Relaxed structures from a DFT study of one Hf atom on free-standing monolayer InSe with one Se vacancy in the upper face

They can include metastable forms and reference structures, such as a clean host or a free molecule. Learned potentials proposed many of the starting structures, and made any amorphous part.

A slab (HfIn32Se31, net moment 2 μB), relaxed in r2SCAN+rVV10:
64
Lattice="16.0297 0 0 -8.0149 13.8821 0 0 0 19" pbc="T T F"
Se 3.779 13.805 6.5
Se 0.196 0.134 6.847
Se 2.03 3.602 6.904
Se 9.982 3.576 6.946
Se 1.807 10.242 6.854
Se 4.067 0.009 6.989
Se 6.021 3.547 7.026
Se -2.096 10.342 6.981
Se -0.044 13.837 6.959
Se -0.087 6.836 7.1
Se 11.948 6.936 7.11
Se 4.017 7.039 7.059
Se 7.978 7.083 7.068
Se -6.009 10.479 7.135
Se 13.971 3.204 7.249
In 10.052 1.173 8.02
Se 6.029 10.758 8.107
In 3.56 11.748 8.076
In 13.897 0.61 8.152
In -0.097 11.503 8.211
In 6.031 1.194 8.25
In 2.115 1.329 8.284
In -0.012 4.479 8.323
In 12.009 4.579 8.322
In 3.985 4.671 8.291
In 8.015 4.716 8.295
In 1.925 8.044 8.319
In -2.056 8.073 8.344
In -3.949 11.625 8.347
In 9.988 8.173 8.411
In 5.988 8.05 8.473
In 8.495 12.049 8.583
Hf 6.049 12.347 10.409
In 10.206 1.139 10.814
In 3.266 11.406 10.883
In 6.205 1.188 11.017
In -0.16 11.484 11.016
In 2.192 0.945 11.108
In 14.617 1.257 11.112
In 0.066 4.541 11.108
In 3.966 4.508 11.089
In 12.011 4.627 11.098
In 8.067 4.674 11.094
In 1.923 7.984 11.126
In -2.062 8.055 11.128
In -3.965 11.601 11.149
In 5.902 7.913 11.212
In 9.938 8.236 11.198
In 8.566 12.604 11.657
Se 5.561 10.401 12.019
Se 4.248 13.712 11.996
Se 0.242 13.837 12.161
Se 10.042 3.346 12.289
Se 6.071 3.481 12.326
Se 4.344 0.023 12.401
Se 2.015 3.294 12.391
Se -1.989 3.472 12.401
Se -0.068 6.837 12.389
Se 11.943 6.934 12.392
Se -2.041 10.35 12.429
Se 3.878 6.795 12.45
Se 8.005 6.954 12.483
Se 1.695 10.257 12.493
Se -5.949 10.531 12.5

A slab (HfIn32Se31, net moment 2 μB), relaxed in r2SCAN+rVV10:
64
Lattice="16.0297 0 0 -8.0149 13.8821 0 0 0 19" pbc="T T F"
Se 0.153 0.093 5.733
Hf 6.69 13.122 7.42
Se 5.978 3.459 7.703
Se 8.015 0.015 7.801
Se 12.16 0.007 7.766
Se 1.863 3.374 7.762
Se 10.025 3.495 7.825
Se 13.958 3.521 7.839
Se 4.015 6.944 7.803
Se 8.033 6.945 7.826
Se -0.008 6.972 7.769
Se 10.023 10.337 7.839
Se -1.987 10.4 7.768
Se 2.035 10.437 7.761
Se 6.076 10.536 7.761
Se -4.169 13.819 7.762
Se 11.997 6.934 7.902
In 1.251 0.73 8.269
In 5.876 1.145 8.978
In 3.924 4.526 8.979
In 1.992 8.113 9.045
In 0.001 11.562 9.045
In 10.002 1.201 9.091
In 7.951 4.598 9.056
In -0.038 4.667 9.059
In -1.993 8.111 9.099
In 6.035 8.074 9.091
In -3.998 11.526 9.059
In 3.983 11.561 9.113
In 12.011 4.633 9.188
In 10.012 8.096 9.189
In 14.342 1.379 9.354
In 8.36 11.741 9.354
In 1.819 1.057 11.299
In 5.916 1.15 11.766
In 3.948 4.559 11.767
In 7.973 4.61 11.849
In 1.96 8.093 11.829
In -0.033 11.543 11.829
In 10.065 1.139 11.887
In -0.067 4.606 11.853
In -2.015 8.099 11.891
In 6.014 8.158 11.887
In -4.065 11.531 11.853
In 4.001 11.571 11.909
In 12.067 4.554 11.973
In 9.972 8.183 11.973
In 14.389 0.912 12.165
In 7.978 12.015 12.165
Se 3.785 0.054 12.899
Se 1.933 3.261 12.9
Se 7.956 0.01 13.032
Se 3.981 6.896 13.032
Se 5.95 3.442 13.082
Se 9.971 3.45 13.149
Se -0.003 6.923 13.143
Se 7.967 6.92 13.149
Se -2.027 10.428 13.144
Se 1.974 10.402 13.12
Se 12.006 6.939 13.162
Se 6.006 10.448 13.174
Se 4.031 13.87 13.173
Se -1.947 3.405 13.267
Se -6.045 10.503 13.267
